Relaxed structures: Fd-3m Si(111) on Pnma Ca2Si(100)

10 cells of Si(111) on 3 of Ca2Si(100), with [2-31] along [011]; the film is strained by +4.8% and −3.0% in the plane and −0.4% along its normal. The learned potential PET-MAD placed the film on the substrate, for up to three pairs of terminations. DFT then relaxed up to 6 Å on each side of the interface, with the rest of the substrate held and the rest of the film rigid, and the same atoms of each slab alone.

The interface (Ca72H10Si196), relaxed in r2SCAN+rVV10:
278
Lattice="4.809 8.9982 0 -9.618 8.9982 0 0 0 60.48" pbc="T T F"
Ca -3.609 7.293 6.556
Ca 1.2 7.293 6.556
Ca -3.609 16.292 6.556
Ca -3.614 3.648 7.029
Ca 1.195 3.648 7.029
Ca -3.614 12.646 7.029
Si -1.204 5.552 7.672
Si -6.013 14.55 7.672
Si -1.204 14.55 7.672
Si -8.417 9.948 8.087
Si -3.608 9.948 8.087
Si 1.201 9.948 8.087
Ca -6.011 8.471 8.725
Ca -1.202 8.471 8.725
Ca 3.607 8.471 8.725
Ca -1.2 2.896 9.611
Ca -6.009 11.894 9.611
Ca -1.2 11.894 9.611
Ca -3.603 6.114 9.973
Ca 1.206 6.114 9.973
Ca -3.603 15.112 9.973
Ca -8.416 9.675 11.051
Ca -3.607 9.675 11.051
Ca 1.202 9.675 11.051
Si -6.011 8.062 11.711
Si -1.202 8.062 11.711
Si 3.607 8.062 11.711
Si -3.607 3.563 11.758
Si 1.202 3.563 11.758
Si -3.607 12.561 11.758
Ca -1.202 5.175 12.46
Ca -6.011 14.174 12.46
Ca -1.202 14.174 12.46
Ca -1.202 1.607 13.486
Ca -6.011 10.605 13.486
Ca -1.202 10.605 13.486
Ca -3.607 7.391 13.777
Ca 1.202 7.391 13.777
Ca -3.607 16.39 13.777
Ca -3.607 3.823 14.803
Ca 1.202 3.823 14.803
Ca -3.607 12.821 14.803
Si -1.202 5.436 15.506
Si -6.011 14.434 15.506
Si -1.202 14.434 15.506
Si -8.416 9.935 15.553
Si -3.607 9.935 15.553
Si 1.202 9.935 15.553
Ca -6.011 8.322 16.255
Ca -1.202 8.322 16.255
Ca 3.607 8.322 16.255
Ca -1.202 2.892 17.281
Ca -6.011 11.89 17.281
Ca -1.202 11.89 17.281
Ca -3.607 6.106 17.572
Ca 1.202 6.106 17.572
Ca -3.607 15.104 17.572
Ca -8.416 9.675 18.598
Ca -3.607 9.675 18.598
Ca 1.202 9.675 18.598
Si -3.607 3.563 19.347
Si 1.202 3.563 19.347
Si -6.011 8.062 19.3
Si -1.202 8.062 19.3
Si 3.607 8.062 19.3
Si -3.607 12.561 19.347
Ca -1.202 5.175 20.049
Ca -6.011 14.174 20.049
Ca -1.202 14.174 20.049
Ca -1.202 1.607 21.076
Ca -6.011 10.605 21.076
Ca -1.202 10.605 21.076
Ca -3.607 7.391 21.367
Ca 1.202 7.391 21.367
Ca -3.607 16.39 21.367
Ca -3.607 3.823 22.393
Ca 1.202 3.823 22.393
Ca -3.607 12.821 22.393
Si -1.202 5.436 23.095
Si -3.555 9.879 23.088
Si -6.011 14.434 23.095
Si -1.202 14.434 23.095
Si 1.143 9.971 23.172
Si -8.408 9.903 23.31
Ca -5.899 8.235 23.968
Ca -1.136 8.211 24.14
Ca 3.423 8.478 24.269
Ca -1.459 11.822 24.452
Ca -0.952 2.823 24.705
Ca -5.924 11.774 24.753
Ca -3.707 15.083 24.922
Ca 1.28 5.739 25.13
Si 1.128 10.973 25.471
Ca -3.823 5.55 25.659
Ca -3.401 9.502 26.168
Si -3.585 12.502 26.308
Ca -8.198 9.461 26.508
Si -1.732 7.29 27.008
Si -5.747 7.974 27.023
Si 1.622 3.25 27.072
Si 3.886 8.099 27.172
Ca 0.92 8.358 27.565
Ca -1.859 1.876 27.811
Ca -0.963 11.369 27.761
Ca -5.955 14.247 27.936
Ca -2.345 14.625 27.859
Ca -0.338 5.118 28.167
Ca -5.346 10.803 28.159
Si -2.168 7.293 29.505
Si -6.04 8.122 29.498
Si 4.367 8.792 29.556
Si -7.533 11.884 29.553
Si -0.304 13.565 29.729
Si -3.09 10.849 29.833
Si 1.584 6.346 29.903
Si 0.649 10.033 29.909
Si -1.435 3.553 30.115
Si -4.114 14.473 30.09
Si -7.82 9.592 30.305
Si -3.847 8.717 30.477
Si -2.975 5.222 30.565
Si -0.062 7.879 30.621
Si -4.803 12.339 30.635
Si 2.85 10.372 30.726
Si -1.879 15.082 30.69
Si 0.737 4.298 30.808
Si -0.974 11.522 30.76
Si -5.858 15.875 30.761
Si -7.777 9.624 32.793
Si -2.971 5.181 32.933
Si -3.928 8.699 32.88
Si -0.109 7.838 32.975
Si 2.837 10.475 33.047
Si -4.93 12.287 32.967
Si -1.971 15.064 33.023
Si 0.883 4.229 33.101
Si -1.028 11.447 33.065
Si -5.859 15.943 33.067
Si 0.23 2.079 33.749
Si -1.755 9.318 33.744
Si -5.592 10.17 33.7
Si 1.196 12.041 33.734
Si -2.711 12.931 33.738
Si -3.641 16.55 33.735
Si -0.788 5.733 33.76
Si -4.593 6.635 33.777
Si 2.084 8.399 33.789
Si -6.522 13.807 33.774
Si 0.186 2.114 36.107
Si -0.775 5.713 36.107
Si -4.623 6.613 36.107
Si 2.11 8.413 36.107
Si -1.737 9.313 36.107
Si -5.584 10.212 36.107
Si 1.148 12.012 36.107
Si -2.699 12.912 36.107
Si -6.546 13.812 36.107
Si -3.661 16.511 36.107
Si -1.456 3.603 36.878
Si 1.429 6.303 36.878
Si -2.418 7.203 36.878
Si -6.265 8.103 36.878
Si 4.315 9.002 36.878
Si 0.467 9.902 36.878
Si -3.38 10.802 36.878
Si -7.227 11.702 36.878
Si -0.494 13.502 36.878
Si -4.342 14.401 36.878
Si -1.417 3.614 39.231
Si 1.469 6.313 39.231
Si -2.378 7.213 39.231
Si -6.226 8.113 39.231
Si 4.354 9.013 39.231
Si 0.507 9.912 39.231
Si -3.34 10.812 39.231
Si -7.187 11.712 39.231
Si -0.455 13.512 39.231
Si -4.302 14.412 39.231
Si 0.788 4.203 40.003
Si -3.059 5.103 40.003
Si 3.673 6.903 40.003
Si -0.174 7.803 40.003
Si -4.021 8.703 40.003
Si -7.868 9.602 40.003
Si 2.712 10.502 40.003
Si -1.135 11.402 40.003
Si -4.983 12.302 40.003
Si -2.097 15.001 40.003
Si 0.828 4.213 42.356
Si -3.02 5.113 42.356
Si -0.134 7.813 42.356
Si -3.981 8.713 42.356
Si -7.829 9.613 42.356
Si 2.751 10.512 42.356
Si -1.096 11.412 42.356
Si -4.943 12.312 42.356
Si -2.058 15.011 42.356
Si -5.905 15.911 42.356
Si 0.147 2.104 43.127
Si -0.815 5.703 43.127
Si -4.662 6.603 43.127
Si 2.07 8.402 43.127
Si -1.777 9.302 43.127
Si -5.624 10.202 43.127
Si 1.109 12.002 43.127
Si -2.738 12.902 43.127
Si -6.586 13.802 43.127
Si -3.7 16.501 43.127
Si 0.186 2.114 45.48
Si -0.775 5.713 45.48
Si -4.623 6.613 45.48
Si 2.11 8.413 45.48
Si -1.737 9.313 45.48
Si -5.584 10.212 45.48
Si 1.148 12.012 45.48
Si -2.699 12.912 45.48
Si -6.546 13.812 45.48
Si -3.661 16.511 45.48
Si -1.456 3.603 46.252
Si 1.429 6.303 46.252
Si -2.418 7.203 46.252
Si -6.265 8.103 46.252
Si 4.315 9.002 46.252
Si 0.467 9.902 46.252
Si -3.38 10.802 46.252
Si -7.227 11.702 46.252
Si -0.494 13.502 46.252
Si -4.342 14.401 46.252
Si -1.48 3.6 48.6
Si 1.406 6.299 48.6
Si -2.441 7.199 48.6
Si -6.288 8.099 48.6
Si 4.291 8.998 48.6
Si 0.444 9.898 48.6
Si -3.403 10.798 48.6
Si -7.25 11.698 48.6
Si -0.518 13.498 48.6
Si -4.365 14.397 48.6
Si 0.718 4.186 49.367
Si -3.129 5.086 49.367
Si 3.603 6.886 49.367
Si -0.244 7.785 49.367
Si -4.091 8.685 49.367
Si -7.938 9.585 49.367
Si 2.642 10.485 49.367
Si -1.206 11.385 49.367
Si -5.053 12.285 49.367
Si -2.167 14.984 49.367
Si 0.722 4.188 51.717
Si -3.125 5.088 51.717
Si 3.608 6.888 51.717
Si -0.239 7.787 51.717
Si -4.087 8.687 51.717
Si -7.934 9.587 51.717
Si 2.646 10.487 51.717
Si -1.201 11.387 51.717
Si -5.048 12.286 51.717
Si -2.163 14.986 51.717
Si 0.033 2.075 52.457
Si -0.929 5.674 52.457
Si -4.776 6.574 52.457
Si 1.957 8.373 52.457
Si -1.89 9.273 52.457
Si -5.738 10.173 52.457
Si 0.995 11.973 52.457
Si -2.852 12.873 52.457
Si -6.699 13.772 52.457
Si -3.814 16.472 52.457
H 0.02 2.07 53.953
H -0.942 5.669 53.953
H -4.789 6.569 53.953
H 1.943 8.369 53.953
H -1.904 9.269 53.953
H -5.751 10.168 53.953
H 0.982 11.968 53.953
H -2.866 12.868 53.953
H -6.713 13.768 53.953
H -3.827 16.467 53.953

The strained slab of Fd-3m Si(111) alone (H10Si160), relaxed in r2SCAN+rVV10:
170
Lattice="4.809 8.9982 0 -9.618 8.9982 0 0 0 38.4" pbc="T T F"
Si -1.258 3.665 7.249
Si 1.628 6.364 7.249
Si -2.219 7.264 7.249
Si -6.067 8.164 7.249
Si 4.513 9.064 7.249
Si 0.666 9.964 7.249
Si -3.181 10.863 7.249
Si -7.028 11.763 7.249
Si -0.296 13.563 7.249
Si -4.143 14.463 7.249
Si 0.937 4.252 7.837
Si -2.91 5.151 7.837
Si -0.024 7.851 7.837
Si -3.872 8.751 7.837
Si -7.719 9.65 7.837
Si 2.861 10.55 7.837
Si -0.986 11.45 7.837
Si -4.833 12.35 7.837
Si -1.948 15.049 7.837
Si -5.795 15.949 7.837
Si 0.872 4.23 10.215
Si -2.975 5.13 10.215
Si -0.09 7.83 10.215
Si -3.937 8.729 10.215
Si -7.784 9.629 10.215
Si 2.796 10.529 10.215
Si -1.052 11.429 10.215
Si -4.899 12.329 10.215
Si -2.013 15.028 10.215
Si -5.86 15.928 10.215
Si 0.185 2.118 10.972
Si -0.777 5.717 10.972
Si -4.624 6.617 10.972
Si 2.108 8.417 10.972
Si -1.739 9.316 10.972
Si -5.586 10.216 10.972
Si 1.146 12.016 10.972
Si -2.701 12.916 10.972
Si -6.548 13.816 10.972
Si -3.663 16.515 10.972
Si 0.185 2.119 13.335
Si -0.777 5.718 13.335
Si -4.624 6.618 13.335
Si 2.109 8.418 13.335
Si -1.739 9.317 13.335
Si -5.586 10.217 13.335
Si 1.147 12.017 13.335
Si -2.7 12.917 13.335
Si -6.548 13.816 13.335
Si -3.662 16.516 13.335
Si -1.457 3.608 14.106
Si 1.428 6.308 14.106
Si -2.419 7.208 14.106
Si -6.266 8.107 14.106
Si 4.313 9.007 14.106
Si 0.466 9.907 14.106
Si -3.381 10.807 14.106
Si -7.228 11.707 14.106
Si -0.496 13.506 14.106
Si -4.343 14.406 14.106
Si -1.418 3.619 16.459
Si 1.467 6.318 16.459
Si -2.38 7.218 16.459
Si -6.227 8.118 16.459
Si 4.353 9.018 16.459
Si 0.506 9.917 16.459
Si -3.342 10.817 16.459
Si -7.189 11.717 16.459
Si -0.456 13.517 16.459
Si -4.303 14.416 16.459
Si 0.787 4.208 17.231
Si -3.06 5.108 17.231
Si 3.672 6.908 17.231
Si -0.175 7.808 17.231
Si -4.022 8.707 17.231
Si -7.869 9.607 17.231
Si 2.71 10.507 17.231
Si -1.137 11.407 17.231
Si -4.984 12.307 17.231
Si -2.099 15.006 17.231
Si 0.826 4.218 19.584
Si -3.021 5.118 19.584
Si -0.136 7.818 19.584
Si -3.983 8.717 19.584
Si -7.83 9.617 19.584
Si 2.75 10.517 19.584
Si -1.097 11.417 19.584
Si -4.945 12.317 19.584
Si -2.059 15.016 19.584
Si -5.906 15.916 19.584
Si 0.145 2.109 20.355
Si -0.816 5.708 20.355
Si -4.663 6.608 20.355
Si 2.069 8.407 20.355
Si -1.778 9.307 20.355
Si -5.625 10.207 20.355
Si 1.107 12.007 20.355
Si -2.74 12.906 20.355
Si -6.587 13.806 20.355
Si -3.702 16.506 20.355
Si 0.185 2.119 22.708
Si -0.777 5.718 22.708
Si -4.624 6.618 22.708
Si 2.109 8.418 22.708
Si -1.739 9.317 22.708
Si -5.586 10.217 22.708
Si 1.147 12.017 22.708
Si -2.7 12.917 22.708
Si -6.548 13.816 22.708
Si -3.662 16.516 22.708
Si -1.457 3.608 23.48
Si 1.428 6.308 23.48
Si -2.419 7.208 23.48
Si -6.266 8.107 23.48
Si 4.313 9.007 23.48
Si 0.466 9.907 23.48
Si -3.381 10.807 23.48
Si -7.228 11.707 23.48
Si -0.496 13.506 23.48
Si -4.343 14.406 23.48
Si -1.481 3.604 25.828
Si 1.404 6.304 25.828
Si -2.443 7.204 25.828
Si -6.29 8.104 25.828
Si 4.29 9.003 25.828
Si 0.443 9.903 25.828
Si -3.405 10.803 25.828
Si -7.252 11.703 25.828
Si -0.519 13.502 25.828
Si -4.366 14.402 25.828
Si 0.717 4.191 26.595
Si -3.13 5.091 26.595
Si 3.602 6.891 26.595
Si -0.245 7.79 26.595
Si -4.092 8.69 26.595
Si -7.939 9.59 26.595
Si 2.64 10.49 26.595
Si -1.207 11.39 26.595
Si -5.054 12.289 26.595
Si -2.169 14.989 26.595
Si 0.721 4.193 28.945
Si -3.126 5.093 28.945
Si 3.606 6.892 28.945
Si -0.241 7.792 28.945
Si -4.088 8.692 28.945
Si -7.935 9.592 28.945
Si 2.644 10.492 28.945
Si -1.203 11.392 28.945
Si -5.05 12.291 28.945
Si -2.164 14.991 28.945
Si 0.032 2.08 29.685
Si -0.93 5.679 29.685
Si -4.777 6.579 29.685
Si 1.955 8.378 29.685
Si -1.892 9.278 29.685
Si -5.739 10.178 29.685
Si 0.993 11.978 29.685
Si -2.854 12.877 29.685
Si -6.701 13.777 29.685
Si -3.816 16.477 29.685
H 0.018 2.075 31.181
H -0.943 5.674 31.181
H -4.791 6.574 31.181
H 1.942 8.374 31.181
H -1.905 9.274 31.181
H -5.752 10.173 31.181
H 0.98 11.973 31.181
H -2.867 12.873 31.181
H -6.714 13.773 31.181
H -3.829 16.472 31.181
